Relaxed surfaces of Pt9Cu6Ge2Co31 (Cm)

Miller indices refer to the conventional cell with roughly a = 8.9 Å, b = 5.2 Å, c = 24.9 Å, beta = 90.0°. A slab's termination, or an adsorbate's site, needn't be the most stable one. Unless it was free, the lattice is the bulk crystal's, which may come from another functional.

A (001) slab (31 Co, 6 Cu, 2 Ge and 9 Pt atoms, net moment 60.6 μB), relaxed in r2SCAN with the first 32 atoms held:
48
Lattice="5.1564 0 0 2.5782 4.4695 0 0 0 37.0463" pbc="T T F"
Ge 2.578 1.499 11.403
Co 5.156 1.475 11.442
Co 3.861 3.774 11.449
Co 6.452 3.774 11.449
Co 1.243 0.746 13.484
Co 3.914 0.746 13.484
Pt 5.156 3.005 13.526
Co 2.578 3.065 13.483
Co 5.156 1.425 15.562
Pt 2.578 1.521 15.561
Co 3.787 3.8 15.554
Co 6.526 3.8 15.554
Co 1.219 0.735 17.633
Co 3.938 0.735 17.633
Pt 5.156 3.01 17.609
Co 2.578 3.094 17.634
Co 5.156 1.436 19.681
Pt 2.578 1.522 19.696
Co 3.795 3.797 19.682
Co 6.518 3.797 19.682
Pt 5.156 3.009 21.746
Co 1.219 0.734 21.762
Co 3.937 0.734 21.762
Co 2.578 3.092 21.762
Co 5.156 1.43 23.801
Pt 2.578 1.52 23.836
Co 3.791 3.8 23.802
Co 6.522 3.8 23.802
Pt 5.156 3.007 25.839
Co 1.24 0.746 25.918
Co 3.917 0.746 25.918
Co 2.578 3.07 25.91
Cu 2.578 1.468 7.157
Pt 5.156 1.504 7.181
Cu 3.884 3.738 7.165
Cu 6.428 3.738 7.165
Cu 1.275 0.713 9.281
Cu 3.882 0.713 9.281
Pt 2.578 2.958 9.321
Cu 5.156 2.975 9.319
Co 2.578 1.522 27.862
Co 5.156 1.503 27.897
Co 3.853 3.763 27.896
Co 6.46 3.763 27.896
Co 1.281 0.769 29.798
Co 3.876 0.769 29.798
Co 2.578 3.02 29.799
Ge 5.156 3.009 30.046

A (001) slab with C added as an adsorbate (1 C, 31 Co, 6 Cu, 2 Ge and 9 Pt atoms, net moment 58 μB), relaxed in r2SCAN with the first 40 atoms held:
49
Lattice="5.1564 0 0 2.5782 4.4695 0 0 0 37.0463" pbc="T T F"
Cu 2.578 1.468 5.907
Pt 5.156 1.504 5.931
Cu 3.884 3.738 5.915
Cu 6.428 3.738 5.915
Cu 1.275 0.713 8.031
Cu 3.882 0.713 8.031
Pt 2.578 2.958 8.071
Cu 5.156 2.975 8.069
Ge 2.578 1.499 10.153
Co 5.156 1.475 10.192
Co 3.861 3.774 10.199
Co 6.452 3.774 10.199
Co 1.243 0.746 12.234
Co 3.914 0.746 12.234
Co 2.578 3.065 12.233
Pt 5.156 3.005 12.276
Co 5.156 1.425 14.312
Pt 2.578 1.521 14.311
Co 3.787 3.8 14.304
Co 6.526 3.8 14.304
Co 1.219 0.735 16.383
Co 3.938 0.735 16.383
Pt 5.156 3.01 16.359
Co 2.578 3.094 16.384
Co 5.156 1.436 18.431
Pt 2.578 1.522 18.446
Co 3.795 3.797 18.432
Co 6.518 3.797 18.432
Co 1.219 0.734 20.512
Co 3.937 0.734 20.512
Pt 5.156 3.009 20.496
Co 2.578 3.092 20.512
Co 5.156 1.43 22.551
Pt 2.578 1.52 22.586
Co 3.791 3.8 22.552
Co 6.522 3.8 22.552
Pt 5.156 3.007 24.589
Co 1.24 0.746 24.668
Co 3.917 0.746 24.668
Co 2.578 3.07 24.66
Co 2.578 1.521 26.636
Co 5.156 1.491 26.639
Co 3.842 3.769 26.637
Co 6.471 3.769 26.637
Co 1.251 0.754 28.649
Co 3.904 0.752 28.649
Ge 5.156 3.01 28.641
Co 2.579 3.052 28.65
C 2.578 1.52 29.514

A (001) slab with CH3 added as an adsorbate (1 C, 31 Co, 6 Cu, 2 Ge, 3 H and 9 Pt atoms, net moment 60 μB), relaxed in r2SCAN with the first 40 atoms held:
52
Lattice="5.1564 0 0 2.5782 4.4695 0 0 0 37.0463" pbc="T T F"
Cu 2.578 1.468 5.907
Pt 5.156 1.504 5.931
Cu 3.884 3.738 5.915
Cu 6.428 3.738 5.915
Cu 1.275 0.713 8.031
Cu 3.882 0.713 8.031
Pt 2.578 2.958 8.071
Cu 5.156 2.975 8.069
Ge 2.578 1.499 10.153
Co 5.156 1.475 10.192
Co 3.861 3.774 10.199
Co 6.452 3.774 10.199
Co 1.243 0.746 12.234
Co 3.914 0.746 12.234
Co 2.578 3.065 12.233
Pt 5.156 3.005 12.276
Co 5.156 1.425 14.312
Pt 2.578 1.521 14.311
Co 3.787 3.8 14.304
Co 6.526 3.8 14.304
Co 1.219 0.735 16.383
Co 3.938 0.735 16.383
Pt 5.156 3.01 16.359
Co 2.578 3.094 16.384
Co 5.156 1.436 18.431
Pt 2.578 1.522 18.446
Co 3.795 3.797 18.432
Co 6.518 3.797 18.432
Co 1.219 0.734 20.512
Co 3.937 0.734 20.512
Pt 5.156 3.009 20.496
Co 2.578 3.092 20.512
Co 5.156 1.43 22.551
Pt 2.578 1.52 22.586
Co 3.791 3.8 22.552
Co 6.522 3.8 22.552
Pt 5.156 3.007 24.589
Co 1.24 0.746 24.668
Co 3.917 0.746 24.668
Co 2.578 3.07 24.66
Co 2.578 1.522 26.61
Co 5.156 1.483 26.643
Co 3.834 3.774 26.641
Co 6.479 3.774 26.642
Co 1.279 0.769 28.611
Co 3.877 0.769 28.612
Co 2.579 3.021 28.611
Ge 5.157 3.01 28.634
C 2.577 1.521 30.192
H 1.694 1.012 30.628
H 3.458 1.012 30.631
H 2.576 2.54 30.629

A (001) slab with CH3 added as an adsorbate (1 C, 31 Co, 6 Cu, 2 Ge, 3 H and 9 Pt atoms, net moment 60.1 μB), relaxed in r2SCAN with the first 40 atoms held:
52
Lattice="5.1564 0 0 2.5782 4.4695 0 0 0 37.0463" pbc="T T F"
Cu 2.578 1.468 5.907
Pt 5.156 1.504 5.931
Cu 3.884 3.738 5.915
Cu 6.428 3.738 5.915
Cu 1.275 0.713 8.031
Cu 3.882 0.713 8.031
Pt 2.578 2.958 8.071
Cu 5.156 2.975 8.069
Ge 2.578 1.499 10.153
Co 5.156 1.475 10.192
Co 3.861 3.774 10.199
Co 6.452 3.774 10.199
Co 1.243 0.746 12.234
Co 3.914 0.746 12.234
Co 2.578 3.065 12.233
Pt 5.156 3.005 12.276
Co 5.156 1.425 14.312
Pt 2.578 1.521 14.311
Co 3.787 3.8 14.304
Co 6.526 3.8 14.304
Co 1.219 0.735 16.383
Co 3.938 0.735 16.383
Pt 5.156 3.01 16.359
Co 2.578 3.094 16.384
Co 5.156 1.436 18.431
Pt 2.578 1.522 18.446
Co 3.795 3.797 18.432
Co 6.518 3.797 18.432
Co 1.219 0.734 20.512
Co 3.937 0.734 20.512
Pt 5.156 3.009 20.496
Co 2.578 3.092 20.512
Co 5.156 1.43 22.551
Pt 2.578 1.52 22.586
Co 3.791 3.8 22.552
Co 6.522 3.8 22.552
Pt 5.156 3.007 24.589
Co 1.24 0.746 24.668
Co 3.917 0.746 24.668
Co 2.578 3.07 24.66
Co 5.157 1.486 26.628
Co 3.838 3.772 26.628
Co 6.477 3.772 26.628
Co 2.579 1.522 26.661
Co 1.289 0.773 28.628
Co 3.869 0.773 28.626
Co 2.58 3.012 28.629
Ge 5.158 3.008 28.638
C 5.157 0.031 30.196
H 0.883 0.541 30.635
H 4.273 0.541 30.632
H 2.578 3.481 30.635

A (001) slab with CH3 added as an adsorbate (1 C, 31 Co, 6 Cu, 2 Ge, 3 H and 9 Pt atoms, net moment 60.5 μB), relaxed in r2SCAN with the first 40 atoms held:
52
Lattice="5.1564 0 0 2.5782 4.4695 0 0 0 37.0463" pbc="T T F"
Ge 5.156 3.009 5.75
Co 1.281 0.769 5.998
Co 3.876 0.769 5.998
Co 2.578 3.02 5.997
Co 2.578 1.522 7.934
Co 5.156 1.503 7.899
Co 3.853 3.763 7.9
Co 6.46 3.763 7.9
Co 1.24 0.746 9.878
Co 3.917 0.746 9.878
Co 2.578 3.07 9.886
Pt 5.156 3.007 9.957
Co 5.156 1.43 11.996
Pt 2.578 1.52 11.96
Co 3.791 3.8 11.995
Co 6.522 3.8 11.995
Co 1.219 0.734 14.034
Co 3.937 0.734 14.034
Co 2.578 3.092 14.035
Pt 5.156 3.009 14.051
Co 5.156 1.436 16.115
Pt 2.578 1.522 16.1
Co 3.795 3.797 16.114
Co 6.518 3.797 16.114
Co 1.219 0.735 18.163
Co 3.938 0.735 18.163
Pt 5.156 3.01 18.188
Co 2.578 3.094 18.163
Co 5.156 1.425 20.235
Pt 2.578 1.521 20.235
Co 3.787 3.8 20.242
Co 6.526 3.8 20.242
Co 1.243 0.746 22.312
Co 3.914 0.746 22.312
Pt 5.156 3.005 22.271
Co 2.578 3.065 22.313
Co 3.861 3.774 24.347
Co 6.452 3.774 24.347
Ge 2.578 1.499 24.393
Co 5.156 1.475 24.354
Cu 1.264 0.732 26.539
Cu 3.892 0.732 26.539
Pt 2.578 2.969 26.473
Cu 5.156 2.969 26.497
Cu 2.576 1.46 28.622
Cu 3.885 3.724 28.618
Cu 6.427 3.725 28.618
Pt 5.155 1.491 28.784
C 5.153 1.481 30.865
H 5.332 0.468 31.226
H 4.187 1.829 31.233
H 5.938 2.14 31.237
